Relaxed structures from a DFT study of interstitial C near the interface of SiO2 on the polar faces of 4H-SiC

They can include metastable forms and reference structures, such as a clean host or a free molecule. Learned potentials proposed many of the starting structures, and made any amorphous part.

A periodic cell (C92H8O63Si120, charge +1, net moment 1 μB), relaxed in r2SCAN:
283
Lattice="11.0972 0 0 -0.4268 11.089 0 -0.8096 0.6209 25.9901" pbc="T T T"
Si 0.522 3.378 0.303
C 1.947 2.249 0.453
C 4.044 4.637 0.516
C 4.919 1.617 0.626
C 9.862 2.952 0.589
C 3.155 7.614 0.65
C 10.824 0.098 0.717
C 7.883 0.982 0.745
C 6.147 6.849 0.704
C 8.255 9.015 0.692
C 2.307 10.527 0.719
C 7.017 3.879 0.793
C 9.223 6.029 0.782
C 0.173 8.297 0.804
C 5.277 9.798 0.769
Si 3.602 2.891 1.181
Si 1.444 0.636 1.305
Si 5.735 5.125 1.313
C 1.078 5.413 1.327
Si 2.862 5.9 1.29
Si 7.855 7.305 1.333
Si 4.874 8.083 1.34
Si 6.997 10.293 1.279
Si 4.014 11.033 1.344
Si 9.589 1.334 1.429
Si 6.565 2.162 1.364
Si 8.741 4.297 1.361
Si 1.887 8.817 1.351
Si 9.956 9.506 1.365
Si -0.267 6.664 1.517
C 0.779 4.214 1.918
C 3.588 2.929 3.133
C 1.459 0.719 3.194
C 6.577 2.174 3.241
C 8.755 4.375 3.245
C 5.731 5.134 3.209
C 2.819 5.907 3.221
C 7.876 7.337 3.226
C 4.884 8.104 3.224
C 1.898 8.84 3.234
C 9.985 9.563 3.247
C 7.024 10.332 3.19
C 4.02 11.059 3.226
C 9.588 1.431 3.272
C 0.631 3.755 3.262
C -0.255 6.656 3.356
Si 3.172 1.208 3.838
Si 0.197 1.944 3.849
Si 5.3 3.41 3.844
Si 6.593 8.598 3.843
Si 6.158 0.45 3.862
Si 8.29 2.661 3.882
Si 2.413 4.205 3.887
Si 7.443 5.615 3.857
Si 4.495 6.391 3.885
Si 1.499 7.124 3.895
Si 9.553 7.87 3.925
Si 3.604 9.337 3.872
Si 0.606 10.071 3.865
Si 8.718 10.794 3.885
Si 10.4 4.952 3.956
C 3.179 1.206 5.743
C 0.2 1.953 5.74
C 5.305 3.411 5.743
C 7.446 5.625 5.748
C 6.592 8.597 5.74
C 6.164 0.445 5.751
C 8.293 2.666 5.761
C 2.35 4.162 5.763
C 10.434 4.894 5.801
C 4.472 6.382 5.767
C 1.492 7.113 5.775
C 9.573 7.856 5.795
C 3.606 9.334 5.763
C 0.617 10.074 5.761
C 8.722 10.8 5.765
Si 1.476 0.713 6.391
Si 9.58 1.437 6.377
Si 6.582 2.166 6.381
Si 3.616 2.916 6.405
Si 0.637 3.665 6.393
Si 8.717 4.389 6.394
Si 5.735 5.138 6.383
Si 2.771 5.89 6.414
Si -0.222 6.629 6.403
Si 7.859 7.36 6.384
Si 4.89 8.107 6.396
Si 1.905 8.843 6.403
Si 10.006 9.58 6.409
Si 7.015 10.313 6.4
Si 4.032 11.058 6.395
C 9.582 1.427 8.25
C 1.475 0.709 8.282
C 6.582 2.158 8.262
C 3.614 2.915 8.294
C 0.644 3.66 8.264
C 8.728 4.387 8.261
C 5.73 5.139 8.259
C 2.761 5.875 8.298
C -0.215 6.617 8.266
C 7.859 7.362 8.252
C 4.888 8.1 8.281
C 1.904 8.835 8.287
C 10.011 9.574 8.288
C 7.016 10.313 8.288
C 4.033 11.054 8.288
Si 9.159 6.144 8.848
Si -0.237 0.213 8.918
Si 7.878 0.95 8.922
Si 1.909 2.432 8.937
Si 10.039 3.137 8.865
Si 6.992 3.885 8.858
Si 4.036 4.638 8.937
Si 1.052 5.379 8.93
Si 6.163 6.861 8.91
Si 3.188 7.603 8.935
Si 0.196 8.338 8.919
Si 8.296 9.078 8.916
Si 5.31 9.819 8.936
Si 2.328 10.56 8.924
Si 4.885 1.681 8.953
C 10.052 3.122 10.723
C 6.985 3.873 10.704
C 9.161 6.145 10.692
C 7.881 0.95 10.832
C 1.908 2.436 10.84
C 4.039 4.635 10.839
C 1.052 5.369 10.833
C 6.165 6.856 10.801
C 3.192 7.597 10.835
C 0.192 8.324 10.804
C 8.296 9.072 10.807
C 5.31 9.813 10.836
C 2.325 10.554 10.809
C -0.667 11.304 10.808
C 4.882 1.677 10.877
Si 8.732 4.38 11.125
Si 1.472 0.703 11.428
Si 5.772 5.117 11.412
Si -0.258 6.588 11.417
Si 7.881 7.325 11.409
Si 1.896 8.828 11.436
Si 10.013 9.571 11.414
Si 9.588 1.452 11.472
Si 6.608 2.188 11.47
Si 3.602 2.925 11.518
Si 0.604 3.647 11.476
Si 2.765 5.871 11.474
Si 4.902 8.088 11.483
Si 7.023 10.306 11.456
Si 4.02 11.025 11.493
C 8.74 4.359 12.848
C 1.477 0.699 13.283
C 5.817 5.1 13.289
C -0.284 6.556 13.315
C 7.902 7.293 13.302
C 1.879 8.819 13.307
C 10.016 9.582 13.281
C 7.024 10.3 13.341
C 6.621 2.194 13.401
C 0.566 3.646 13.426
C 2.785 5.881 13.377
C 4.921 8.076 13.423
C 4.017 11.001 13.41
C 9.585 1.474 13.451
C 3.584 2.939 13.476
Si 7.638 5.46 13.822
Si 8.357 2.9 13.907
Si 10.197 4.815 13.875
Si 4.557 6.319 13.946
Si 1.421 7.095 13.916
Si 9.598 7.837 13.867
Si 0.618 10.065 13.904
Si 6.168 0.442 13.974
Si 3.163 1.165 13.985
Si 0.228 1.894 14.016
Si 5.349 3.43 13.982
Si 6.664 8.547 13.985
Si 3.557 9.236 14.049
Si 8.73 10.798 13.955
Si 2.251 4.213 14.056
C 8.72 4.43 15.172
H 1.257 7.17 15.362
O 9.544 7.966 15.497
O 0.669 10.225 15.55
O 6.045 0.415 15.586
O 2.958 1.037 15.618
O 5.513 3.636 15.614
O 4.799 6.178 15.574
O 6.993 8.579 15.616
O 8.734 10.535 15.587
O 0.436 1.675 15.676
O 2.005 4.484 15.672
O 3.328 8.955 15.664
Si 1.531 0.552 16.248
Si 8.492 9.022 16.156
H 8.7 4.47 16.258
Si 5.194 4.926 16.542
Si 6.234 0.712 17.147
H 10.417 1.742 17.099
Si 2.407 5.136 17.108
O 2.437 6.751 17.099
Si 3.087 8.241 17.118
O 7.455 1.757 17.294
O 3.889 4.583 17.431
O 6.289 5.282 17.671
O 8.766 8.949 17.723
O 4.902 1.403 17.769
O 4.555 8.152 17.777
O 10.021 1.489 17.946
O 6.114 10.369 17.854
O 1.206 11.487 17.851
O 2.106 9.098 18.079
O 1.507 4.569 18.326
Si 8.609 2.109 18.368
O 8.722 3.73 18.509
Si 5.596 9.036 18.624
O 8.961 6.443 18.673
Si 8.402 7.947 18.935
O 6.79 8.032 19.049
Si 1.478 10.304 18.956
Si 4.585 2.185 19.155
O 3.024 2.579 19.258
Si 5.905 5.015 19.265
O 5.525 3.452 19.405
Si 8.719 5.04 19.464
Si 1.906 3.669 19.626
O 8.159 1.38 19.748
O 0.087 9.954 19.697
H 4.852 5.896 19.76
O 4.856 9.537 19.957
O 0.556 2.933 20.14
O 7.256 5.204 20.142
O 2.506 10.66 20.178
O 4.979 1.145 20.324
O 9.066 8.511 20.286
O 9.833 4.816 20.609
Si 4.061 10.736 20.661
Si -0.999 9.616 20.843
O 2.448 4.614 20.862
Si 8.68 1.101 21.244
Si -0.492 3.53 21.227
O 9.252 10.914 21.32
O 9.546 2.409 21.674
O 1.029 6.637 21.766
O -0.271 8.938 22.137
O 7.365 0.88 22.192
Si 1.646 5.184 22.153
O 4.52 10.598 22.215
O 0.429 4.123 22.444
Si 0.133 7.521 22.779
Si 5.622 11.48 23.021
O 9.901 6.641 23.154
O 2.511 5.46 23.503
O 5.224 1.57 23.727
O 8.416 4.371 23.974
O 1.043 7.73 24.132
O 2.7 1.448 24.299
O 9.509 1.953 24.251
O 4.071 3.667 24.25
Si 9.419 5.65 24.322
O 5.07 5.952 24.32
O 3.873 8.113 24.291
O 6.658 8.198 24.298
O 2.224 9.975 24.271
O 8.705 10.298 24.323
O 6.141 10.62 24.285
O -0.038 11.346 24.293
Si 3.659 5.155 24.599
Si 4.106 2.151 24.711
Si 5.286 7.481 24.824
Si 2.357 8.45 24.77
Si 7.29 9.638 24.824
Si 9.566 11.603 24.839
Si 8.463 3.019 24.906
Si 1.47 11.254 24.854
O -0.334 4.964 24.976
O 7.175 2.05 25.31
O 8.652 6.679 25.338
H 1.411 2.584 25.421
H 6.219 4.505 25.688
H -0.674 8.835 25.702
H 4.446 10.42 25.665

A periodic cell (C92H8O63Si120, charge +3, net moment 1 μB), relaxed in r2SCAN:
283
Lattice="11.0972 0 0 -0.4268 11.089 0 -0.8096 0.6209 25.9901" pbc="T T T"
Si 0.543 3.548 0.173
C 1.905 2.343 0.49
C 4.041 4.641 0.509
C 4.91 1.623 0.627
C 9.925 3.014 0.587
C 3.121 7.592 0.648
C 10.826 0.103 0.707
C 7.901 1.01 0.745
C 9.199 6.031 0.748
C 6.137 6.855 0.692
C 8.253 9.022 0.681
C 2.288 10.549 0.719
C 7.008 3.881 0.783
C 0.176 8.258 0.794
C 5.266 9.801 0.761
Si 3.606 2.903 1.175
C 1.014 5.164 1.236
Si 1.427 0.673 1.295
Si 8.732 4.303 1.333
Si 5.733 5.134 1.3
Si 2.853 5.867 1.294
Si 7.843 7.316 1.313
Si 4.861 8.079 1.326
Si 1.878 8.823 1.344
Si 9.956 9.5 1.349
Si 6.997 10.304 1.262
Si 4.004 11.038 1.337
Si 9.617 1.365 1.411
Si 6.561 2.167 1.356
Si -0.292 6.617 1.482
C 0.808 4.341 2.236
C 3.601 2.921 3.135
C 1.461 0.721 3.197
C 6.581 2.17 3.237
C 8.742 4.371 3.229
C 5.727 5.133 3.202
C 2.813 5.899 3.214
C 7.876 7.336 3.212
C 4.88 8.103 3.215
C 1.896 8.835 3.23
C 9.989 9.561 3.235
C 7.023 10.333 3.18
C 4.018 11.057 3.223
C 9.594 1.436 3.267
C 0.63 3.669 3.338
C -0.25 6.637 3.325
Si 3.178 1.2 3.844
Si 5.316 3.406 3.844
Si 7.431 5.62 3.848
Si 6.592 8.598 3.831
Si 6.157 0.446 3.857
Si 0.182 1.859 3.91
Si 8.286 2.655 3.88
Si 2.5 4.198 3.919
Si 4.497 6.396 3.877
Si 1.499 7.124 3.892
Si 9.554 7.869 3.906
Si 3.605 9.335 3.867
Si 0.608 10.061 3.862
Si 8.713 10.786 3.874
Si 10.328 4.979 3.973
C 6.164 0.44 5.748
C 3.179 1.201 5.748
C 5.307 3.407 5.744
C 7.446 5.62 5.741
C 6.593 8.592 5.731
C 0.198 1.935 5.768
C 8.294 2.66 5.759
C 2.352 4.158 5.772
C 10.436 4.887 5.801
C 4.469 6.378 5.76
C 1.491 7.107 5.769
C 9.577 7.848 5.78
C 3.607 9.329 5.76
C 0.618 10.068 5.759
C 8.723 10.795 5.759
Si 1.483 0.698 6.405
Si 9.571 1.427 6.389
Si 6.582 2.158 6.381
Si 3.624 2.903 6.412
Si 0.636 3.655 6.4
Si 8.707 4.381 6.395
Si 5.735 5.135 6.38
Si 2.774 5.893 6.417
Si -0.219 6.631 6.401
Si 7.86 7.357 6.375
Si 4.892 8.104 6.391
Si 1.908 8.84 6.4
Si 10.007 9.574 6.403
Si 7.015 10.307 6.394
Si 4.036 11.051 6.395
C 7.861 7.358 8.245
C 1.478 0.701 8.29
C 9.58 1.421 8.26
C 6.583 2.151 8.262
C 3.615 2.91 8.298
C 0.644 3.655 8.268
C 8.729 4.383 8.261
C 5.73 5.135 8.256
C 2.762 5.871 8.298
C -0.214 6.612 8.264
C 4.89 8.095 8.277
C 1.906 8.829 8.285
C 10.012 9.568 8.284
C 7.017 10.307 8.285
C 4.035 11.049 8.289
Si 9.16 6.143 8.844
Si 7.877 0.941 8.927
Si 1.913 2.424 8.942
Si 10.037 3.133 8.869
Si 6.99 3.879 8.855
Si 4.038 4.633 8.938
Si 1.055 5.376 8.932
Si 6.165 6.858 8.905
Si 3.192 7.599 8.935
Si 0.199 8.334 8.917
Si 8.298 9.073 8.913
Si 5.313 9.812 8.934
Si 2.333 10.552 8.927
Si -0.661 11.294 8.921
Si 4.887 1.673 8.955
C 10.055 3.115 10.735
C 6.985 3.868 10.703
C 9.163 6.142 10.688
C 7.882 0.945 10.836
C 1.909 2.433 10.842
C 4.04 4.632 10.838
C 1.054 5.366 10.834
C 6.167 6.852 10.796
C 3.195 7.594 10.835
C 0.194 8.32 10.802
C 8.298 9.068 10.804
C 5.312 9.808 10.834
C 2.327 10.549 10.811
C -0.666 11.301 10.81
C 4.883 1.672 10.878
Si 8.719 4.389 11.123
Si 1.472 0.701 11.434
Si 5.769 5.119 11.412
Si -0.258 6.586 11.422
Si 7.878 7.327 11.409
Si 1.895 8.826 11.443
Si 10.011 9.568 11.42
Si 9.585 1.447 11.487
Si 6.607 2.184 11.478
Si 3.604 2.924 11.527
Si 0.606 3.648 11.488
Si 2.766 5.871 11.481
Si 4.902 8.087 11.487
Si 7.022 10.302 11.461
Si 4.02 11.021 11.5
C 8.764 4.333 12.848
C 1.484 0.692 13.284
C 5.831 5.089 13.285
C -0.277 6.547 13.316
C 7.913 7.279 13.297
C 1.884 8.811 13.31
C 10.023 9.572 13.283
C 7.031 10.289 13.342
C 6.628 2.185 13.405
C 0.576 3.639 13.428
C 2.795 5.875 13.379
C 4.93 8.068 13.42
C 4.023 10.991 13.41
C 9.593 1.462 13.456
C 3.593 2.933 13.479
Si 7.639 5.457 13.831
Si 8.358 2.89 13.923
Si 10.205 4.812 13.888
Si 1.425 7.092 13.93
Si 9.602 7.832 13.879
Si 0.621 10.063 13.918
Si 6.169 0.434 13.989
Si 3.168 1.161 13.997
Si 0.234 1.89 14.034
Si 5.354 3.426 13.998
Si 4.563 6.316 13.957
Si 6.667 8.542 13.995
Si 8.732 10.789 13.97
Si 2.256 4.212 14.072
Si 3.56 9.231 14.065
C 8.716 4.433 15.169
H 1.256 7.165 15.374
O 9.547 7.957 15.502
O 6.043 0.397 15.592
O 2.965 1.031 15.621
O 5.528 3.639 15.618
O 4.819 6.173 15.573
O 7.001 8.566 15.617
O 0.673 10.226 15.555
O 8.738 10.524 15.593
O 0.449 1.676 15.681
O 1.999 4.488 15.674
O 3.333 8.944 15.667
Si 8.495 9.013 16.174
Si 1.54 0.551 16.265
H 8.688 4.48 16.255
Si 5.203 4.925 16.559
Si 2.407 5.136 17.118
O 2.442 6.75 17.092
Si 3.092 8.239 17.135
Si 6.245 0.699 17.158
H 10.449 1.771 17.152
O 7.472 1.742 17.271
O 3.889 4.578 17.424
O 6.295 5.284 17.681
O 8.769 8.942 17.734
O 4.916 1.396 17.773
O 4.561 8.149 17.784
O 6.126 10.355 17.857
O 1.218 11.495 17.859
O 10.023 1.473 17.967
O 2.105 9.103 18.076
O 1.504 4.562 18.323
Si 8.608 2.105 18.365
O 8.723 3.728 18.483
Si 5.604 9.028 18.64
O 8.967 6.435 18.663
Si 8.408 7.934 18.947
Si 1.479 10.305 18.964
O 6.796 8.022 19.06
Si 4.597 2.18 19.16
O 3.038 2.579 19.249
Si 5.919 5.01 19.281
O 5.539 3.446 19.404
Si 8.731 5.03 19.452
Si 1.914 3.66 19.621
O 8.133 1.389 19.742
O 0.076 9.966 19.68
H 4.864 5.889 19.776
O 4.862 9.534 19.968
O 0.571 2.907 20.126
O 7.276 5.192 20.147
O 2.505 10.651 20.187
O 4.98 1.139 20.33
O 9.08 8.495 20.293
O 9.852 4.798 20.588
Si 4.059 10.732 20.667
O 2.45 4.622 20.849
Si 10.093 9.627 20.83
Si 8.665 1.103 21.233
Si -0.481 3.508 21.206
O 9.229 10.91 21.305
O 9.547 2.401 21.665
O 1.006 6.633 21.76
Si 1.638 5.183 22.134
O -0.25 8.973 22.123
O 7.36 0.888 22.197
O 4.511 10.6 22.226
O 0.441 4.104 22.42
Si 0.108 7.54 22.746
Si 5.615 11.488 23.018
O 9.826 6.708 23.079
O 2.5 5.468 23.493
O 5.22 1.574 23.742
O 8.351 4.395 23.957
O 1.003 7.728 24.124
Si 9.353 5.69 24.221
O 2.678 1.471 24.315
O 9.525 1.99 24.252
O 4.069 3.675 24.253
O 5.069 5.96 24.312
O 3.846 8.107 24.292
O 6.646 8.211 24.291
O 2.21 9.976 24.286
O 8.698 10.318 24.317
O 6.134 10.64 24.296
O -0.046 11.357 24.282
Si 3.656 5.165 24.573
Si 4.096 2.159 24.705
O -0.362 4.98 24.773
Si 5.272 7.492 24.806
Si 2.325 8.441 24.754
Si 7.284 9.651 24.808
Si 1.458 11.265 24.846
Si 9.561 11.625 24.82
Si 8.475 3.054 24.894
O 7.196 2.087 25.317
O 8.658 6.697 25.312
H 1.369 2.664 25.455
H 6.204 4.502 25.677
H -0.663 8.815 25.69
H 4.433 10.426 25.656

A periodic cell (C92H8O63Si120, charge +4), relaxed in r2SCAN:
283
Lattice="11.0972 0 0 -0.4268 11.089 0 -0.8096 0.6209 25.9901" pbc="T T T"
Si 0.54 3.542 0.166
C 1.904 2.342 0.487
C 4.041 4.642 0.506
C 4.908 1.623 0.624
C 9.922 3.013 0.584
C 3.121 7.593 0.644
C 10.825 0.103 0.704
C 7.899 1.01 0.74
C 9.198 6.031 0.745
C 6.137 6.856 0.689
C 8.253 9.022 0.68
C 2.288 10.549 0.715
C 7.007 3.882 0.78
C 0.176 8.259 0.791
C 5.265 9.802 0.758
Si 3.605 2.904 1.169
C 1.014 5.168 1.233
Si 1.427 0.672 1.288
Si 6.559 2.167 1.35
Si 8.731 4.303 1.327
Si 5.732 5.135 1.293
Si 2.855 5.869 1.287
Si 7.842 7.316 1.307
Si 4.86 8.08 1.32
Si 1.878 8.824 1.337
Si 9.955 9.501 1.342
Si 6.997 10.305 1.254
Si 4.003 11.039 1.33
Si 9.615 1.364 1.405
Si -0.294 6.62 1.477
C 0.806 4.339 2.223
C 3.599 2.922 3.134
C 1.46 0.721 3.194
C 6.58 2.171 3.235
C 8.742 4.372 3.227
C 5.726 5.134 3.2
C 2.811 5.899 3.211
C 7.876 7.336 3.21
C 4.88 8.104 3.212
C 1.895 8.836 3.227
C 9.989 9.562 3.233
C 7.022 10.334 3.177
C 4.018 11.057 3.22
C 9.593 1.437 3.264
C 0.631 3.673 3.334
C -0.25 6.637 3.322
Si 6.156 0.446 3.849
Si 3.177 1.201 3.836
Si 5.313 3.407 3.836
Si 7.43 5.62 3.841
Si 6.591 8.599 3.823
Si 0.182 1.864 3.9
Si 8.285 2.656 3.872
Si 2.494 4.199 3.912
Si 4.495 6.396 3.869
Si 1.499 7.124 3.885
Si 9.553 7.87 3.899
Si 3.604 9.336 3.86
Si 0.607 10.063 3.855
Si 8.713 10.788 3.866
Si 10.33 4.978 3.966
C 6.164 0.441 5.745
C 3.179 1.201 5.746
C 5.307 3.407 5.742
C 7.445 5.621 5.74
C 6.593 8.593 5.729
C 0.198 1.937 5.765
C 8.294 2.661 5.757
C 2.352 4.158 5.772
C 10.435 4.888 5.799
C 4.469 6.378 5.758
C 1.491 7.107 5.767
C 9.577 7.849 5.778
C 3.607 9.33 5.757
C 0.618 10.069 5.757
C 8.723 10.796 5.758
Si 1.483 0.699 6.397
Si 9.571 1.429 6.381
Si 6.582 2.158 6.373
Si 3.624 2.904 6.405
Si 0.636 3.656 6.394
Si 8.708 4.382 6.387
Si 5.735 5.135 6.372
Si 2.774 5.893 6.41
Si -0.219 6.631 6.394
Si 7.86 7.358 6.367
Si 4.892 8.104 6.383
Si 1.908 8.84 6.393
Si 10.007 9.575 6.395
Si 7.015 10.307 6.387
Si 4.036 11.051 6.387
C 7.86 7.359 8.242
C 1.478 0.702 8.289
C 9.58 1.422 8.259
C 6.583 2.151 8.261
C 3.615 2.91 8.297
C 0.644 3.656 8.269
C 8.728 4.383 8.261
C 5.73 5.135 8.254
C 2.762 5.872 8.297
C -0.213 6.612 8.262
C 4.889 8.096 8.275
C 1.906 8.829 8.283
C 10.012 9.57 8.282
C 7.017 10.308 8.283
C 4.035 11.049 8.287
Si 9.162 6.143 8.839
Si 7.878 0.94 8.924
Si 1.915 2.423 8.94
Si 10.037 3.133 8.868
Si 6.99 3.877 8.852
Si 4.039 4.632 8.935
Si 1.057 5.375 8.929
Si 6.166 6.856 8.9
Si 3.194 7.598 8.932
Si 0.201 8.333 8.914
Si 8.3 9.072 8.909
Si 5.314 9.811 8.931
Si 2.335 10.551 8.923
Si -0.659 11.294 8.919
Si 4.889 1.671 8.953
C 10.056 3.115 10.74
C 6.982 3.868 10.702
C 9.162 6.144 10.687
C 7.883 0.946 10.836
C 1.909 2.435 10.843
C 4.039 4.633 10.838
C 1.054 5.367 10.835
C 6.166 6.853 10.794
C 3.195 7.595 10.834
C 0.194 8.321 10.801
C 8.297 9.068 10.803
C 5.312 9.809 10.833
C 2.327 10.55 10.81
C -0.667 11.302 10.81
C 4.883 1.673 10.879
Si 8.711 4.396 11.124
Si 1.469 0.705 11.437
Si 5.764 5.123 11.414
Si -0.262 6.589 11.425
Si 7.874 7.331 11.411
Si 1.891 8.83 11.446
Si 10.008 9.572 11.423
Si 9.582 1.449 11.495
Si 6.604 2.188 11.482
Si 3.602 2.928 11.532
Si 0.604 3.651 11.495
Si 2.763 5.874 11.485
Si 4.899 8.09 11.491
Si 7.018 10.306 11.465
Si 4.017 11.025 11.504
C 8.773 4.324 12.848
C 1.487 0.691 13.285
C 5.837 5.086 13.284
C -0.275 6.545 13.318
C 7.916 7.274 13.296
C 1.885 8.809 13.311
C 10.025 9.57 13.284
C 7.033 10.287 13.343
C 6.631 2.184 13.407
C 0.58 3.638 13.43
C 2.798 5.874 13.382
C 4.933 8.066 13.42
C 4.024 10.988 13.411
C 9.596 1.458 13.46
C 3.596 2.933 13.482
Si 7.638 5.458 13.84
Si 8.356 2.892 13.934
Si 10.204 4.814 13.897
Si 1.423 7.094 13.941
Si 9.601 7.833 13.887
Si 0.619 10.065 13.928
Si 6.168 0.435 14.001
Si 3.168 1.163 14.008
Si 0.236 1.891 14.048
Si 5.355 3.428 14.01
Si 4.563 6.317 13.967
Si 6.666 8.543 14.004
Si 8.731 10.789 13.982
Si 2.254 4.215 14.086
Si 3.558 9.232 14.077
C 8.713 4.437 15.173
H 1.253 7.167 15.384
O 9.546 7.956 15.506
O 6.04 0.395 15.598
O 2.966 1.026 15.627
O 5.536 3.643 15.623
O 4.828 6.173 15.575
O 7.003 8.561 15.619
O 0.671 10.229 15.56
O 8.738 10.519 15.599
O 0.458 1.681 15.686
O 1.99 4.493 15.679
O 3.331 8.938 15.671
Si 8.495 9.01 16.189
Si 1.541 0.551 16.28
H 8.683 4.484 16.259
Si 5.205 4.927 16.573
Si 2.402 5.137 17.13
O 2.441 6.75 17.091
Si 3.093 8.238 17.149
Si 6.253 0.693 17.17
H 10.481 1.823 17.212
O 7.483 1.732 17.264
O 3.885 4.574 17.419
O 6.295 5.289 17.69
O 8.771 8.937 17.744
O 4.924 1.388 17.782
O 4.565 8.146 17.784
O 6.137 10.343 17.851
O 1.218 11.495 17.869
O 10.026 1.471 17.986
O 2.104 9.107 18.078
O 1.5 4.557 18.328
Si 8.606 2.104 18.373
O 8.72 3.728 18.473
Si 5.607 9.024 18.646
O 8.968 6.43 18.66
Si 8.409 7.926 18.959
Si 1.477 10.303 18.978
O 6.797 8.015 19.064
Si 4.6 2.177 19.169
O 3.042 2.581 19.244
Si 5.925 5.006 19.295
O 5.547 3.442 19.399
Si 8.738 5.025 19.452
Si 1.917 3.655 19.629
O 8.118 1.39 19.744
O 0.071 9.961 19.68
H 4.867 5.882 19.789
O 4.86 9.539 19.964
O 0.577 2.895 20.132
O 7.285 5.188 20.153
O 2.503 10.647 20.197
O 4.976 1.139 20.342
O 9.082 8.485 20.302
O 9.863 4.79 20.579
Si 4.058 10.729 20.676
Si 10.091 9.624 20.835
O 2.452 4.62 20.851
Si 8.661 1.101 21.233
Si -0.477 3.501 21.208
O 9.222 10.908 21.299
O 9.545 2.398 21.662
O 1.005 6.633 21.759
Si 1.636 5.183 22.135
O -0.248 8.976 22.128
O 7.358 0.886 22.201
O 4.514 10.59 22.231
O 0.441 4.101 22.422
Si 0.107 7.54 22.745
Si 5.615 11.485 23.021
O 9.824 6.709 23.076
O 2.498 5.469 23.493
O 5.217 1.571 23.739
O 8.349 4.397 23.955
O 1.001 7.727 24.124
O 9.523 1.991 24.249
Si 9.351 5.692 24.217
O 2.674 1.474 24.312
O 4.071 3.676 24.252
O 5.071 5.959 24.31
O 3.846 8.107 24.289
O 6.647 8.21 24.288
O 2.211 9.977 24.283
O 8.699 10.317 24.314
O 6.133 10.642 24.303
O -0.047 11.357 24.279
Si 3.657 5.166 24.567
Si 4.094 2.159 24.7
Si 2.324 8.441 24.747
O -0.363 4.985 24.774
Si 5.273 7.492 24.799
Si 7.285 9.65 24.804
Si 1.457 11.265 24.839
Si 9.56 11.624 24.813
Si 8.471 3.054 24.888
O 7.193 2.088 25.314
O 8.656 6.699 25.31
H 1.371 2.664 25.451
H 6.202 4.503 25.674
H -0.664 8.816 25.686
H 4.432 10.426 25.653
